Relaxed structures: Fm-3m PtSn2(111) on Pm-3m ScAl3(110)

5 cells of PtSn2(111) on 4 of ScAl3(110), with [1-21] along [001]; the film is strained by +3.2% and +1.1% in the plane and −2.5% along its normal. The learned potential PET-MAD placed the film on the substrate, for up to three pairs of terminations. DFT then relaxed up to 6 Å on each side of the interface, with the rest of the substrate held and the rest of the film rigid, and the same atoms of each slab alone.

The strained slab of Fm-3m PtSn2(111) alone (20 Pt and 40 Sn atoms), relaxed in r2SCAN+rVV10:
60
Lattice="-8.1589 0 0 -4.0794 -11.5384 0 0 0 25.92" pbc="T T F"
Sn -5.878 -10.362 6.594
Sn -9.957 -8.055 6.594
Sn -5.878 -5.747 6.594
Sn -1.798 -3.439 6.594
Sn -5.878 -1.131 6.594
Pt -8.591 -10.346 7.591
Pt -4.511 -8.038 7.591
Pt -8.591 -5.731 7.591
Pt -4.511 -3.423 7.591
Pt -0.432 -1.115 7.591
Sn -11.3 -10.336 8.317
Sn -7.22 -8.029 8.317
Sn -3.141 -5.721 8.317
Sn -7.22 -3.413 8.317
Sn -3.141 -1.105 8.317
Sn -8.585 -10.352 10.266
Sn -4.506 -8.044 10.266
Sn -8.585 -5.737 10.266
Sn -4.506 -3.429 10.266
Sn -0.426 -1.121 10.266
Pt -11.311 -10.349 11.1
Pt -7.231 -8.041 11.1
Pt -3.152 -5.734 11.1
Pt -7.231 -3.426 11.1
Pt -3.152 -1.118 11.1
Sn -5.873 -10.342 12.018
Sn -9.952 -8.035 12.018
Sn -5.873 -5.727 12.018
Sn -1.793 -3.419 12.018
Sn -5.873 -1.112 12.018
Sn -11.327 -10.344 13.903
Sn -7.248 -8.036 13.903
Sn -3.168 -5.728 13.903
Sn -7.248 -3.421 13.903
Sn -3.168 -1.113 13.903
Pt -5.879 -10.343 14.779
Pt -9.959 -8.035 14.779
Pt -5.879 -5.727 14.779
Pt -1.8 -3.42 14.779
Pt -5.879 -1.112 14.779
Sn -8.598 -10.342 15.636
Sn -4.519 -8.034 15.636
Sn -8.598 -5.726 15.636
Sn -4.519 -3.419 15.636
Sn -0.439 -1.111 15.636
Sn -5.911 -10.351 17.591
Sn -9.991 -8.043 17.591
Sn -5.911 -5.736 17.591
Sn -1.832 -3.428 17.591
Sn -5.911 -1.12 17.591
Pt -8.617 -10.353 18.321
Pt -4.538 -8.045 18.321
Pt -8.617 -5.738 18.321
Pt -4.538 -3.43 18.321
Pt -0.458 -1.122 18.321
Sn -11.344 -10.353 19.383
Sn -7.265 -8.045 19.383
Sn -3.185 -5.738 19.383
Sn -7.265 -3.43 19.383
Sn -3.185 -1.122 19.383

The interface (48 Al, 20 Pt, 16 Sc and 40 Sn atoms), relaxed in r2SCAN+rVV10:
124
Lattice="-8.1589 0 0 -4.0794 -11.5384 0 0 0 38.4" pbc="T T F"
Sc -8.161 -11.533 6.933
Sc -4.082 -11.533 6.933
Sc -8.161 -5.764 6.933
Sc -4.082 -5.764 6.933
Al -8.159 -8.649 6.966
Al -4.079 -8.649 6.966
Al -8.159 -2.88 6.966
Al -4.079 -2.88 6.966
Al -10.199 -10.079 8.341
Al -6.119 -10.079 8.341
Al -10.198 -7.222 8.339
Al -6.119 -7.222 8.339
Al -6.119 -4.309 8.341
Al -2.04 -4.309 8.341
Al -6.119 -1.453 8.339
Al -2.039 -1.453 8.339
Al -8.16 -5.768 9.828
Al -4.08 -5.768 9.828
Al -4.08 0.001 9.828
Al -0.001 0.001 9.828
Sc -8.16 -8.653 9.898
Sc -4.08 -8.653 9.898
Sc -8.16 -2.884 9.898
Sc -4.08 -2.884 9.898
Al -10.198 -10.103 11.28
Al -6.119 -10.103 11.28
Al -10.198 -7.203 11.277
Al -6.118 -7.203 11.277
Al -6.119 -4.333 11.28
Al -2.039 -4.333 11.28
Al -6.118 -1.434 11.277
Al -2.039 -1.434 11.277
Al -8.16 -8.662 12.727
Al -4.086 -8.66 12.767
Sc -8.173 -5.774 12.765
Sc -4.085 -5.768 12.755
Al -8.17 -2.894 12.771
Al -4.087 -2.886 12.769
Sc -8.163 -0.014 12.751
Sc -4.092 -0.005 12.767
Al -10.211 -10.111 14.191
Al -6.114 -10.112 14.196
Al -10.21 -7.226 14.188
Al -6.121 -7.209 14.2
Al -6.136 -4.333 14.193
Al -2.051 -4.343 14.235
Al -2.054 -1.452 14.204
Al -6.13 -1.448 14.241
Sc -8.148 -8.676 15.515
Sc -4.074 -8.665 15.651
Al -8.185 -5.801 15.727
Al -4.05 -5.788 15.709
Sc -8.181 -2.935 15.656
Sc -4.103 -2.881 15.653
Al -8.123 -0.014 15.709
Al -4.104 -0.008 15.735
Al -10.073 -10.125 17.007
Al -6.144 -10.142 17.017
Al -10.059 -7.24 17.016
Al -6.153 -7.213 17.037
Al -6.053 -4.522 16.991
Al -1.954 -1.293 17.024
Al -2.183 -4.37 17.196
Al -6.235 -1.453 17.193
Sn -8.032 -3.816 18.716
Sn -3.939 -2.096 18.707
Sn -11.947 -11.049 18.836
Sn -7.783 -8.71 18.784
Sn -3.846 -6.43 18.822
Pt -10.476 -8.714 19.148
Pt -6.421 -11.361 19.308
Pt -6.482 -6.077 19.355
Pt -2.506 -4.221 19.779
Pt -6.554 -1.7 19.789
Sn -9.09 -11.049 20.473
Sn -5.099 -8.745 20.482
Sn -9.137 -6.41 20.482
Sn -5.208 -4.033 20.638
Sn -1.119 -1.88 20.634
Sn -6.51 -11.063 22.324
Sn -10.571 -8.755 22.269
Sn -6.517 -6.427 22.317
Sn -2.466 -4.178 22.489
Sn -6.546 -1.771 22.498
Pt -9.221 -11.019 23.309
Pt -5.161 -8.739 23.279
Pt -9.219 -6.464 23.312
Pt -5.192 -4.113 23.358
Pt -1.116 -1.834 23.358
Sn -11.96 -11.043 24.174
Sn -7.88 -8.735 24.174
Sn -3.801 -6.428 24.174
Sn -7.88 -4.12 24.174
Sn -3.801 -1.812 24.174
Sn -9.255 -11.044 26.059
Sn -5.175 -8.737 26.059
Sn -9.255 -6.429 26.059
Sn -5.175 -4.121 26.059
Sn -1.096 -1.814 26.059
Pt -11.966 -11.043 26.935
Pt -7.887 -8.736 26.935
Pt -3.807 -6.428 26.935
Pt -7.887 -4.12 26.935
Pt -3.807 -1.813 26.935
Sn -6.526 -11.042 27.793
Sn -10.606 -8.735 27.793
Sn -6.526 -6.427 27.793
Sn -2.447 -4.119 27.793
Sn -6.526 -1.812 27.793
Sn -11.998 -11.052 29.747
Sn -7.918 -8.744 29.747
Sn -3.839 -6.436 29.747
Sn -7.918 -4.128 29.747
Sn -3.839 -1.821 29.747
Pt -6.545 -11.054 30.477
Pt -10.624 -8.746 30.477
Pt -6.545 -6.438 30.477
Pt -2.466 -4.13 30.477
Pt -6.545 -1.823 30.477
Sn -9.272 -11.054 31.539
Sn -5.193 -8.746 31.539
Sn -9.272 -6.438 31.539
Sn -5.193 -4.13 31.539
Sn -1.113 -1.823 31.539
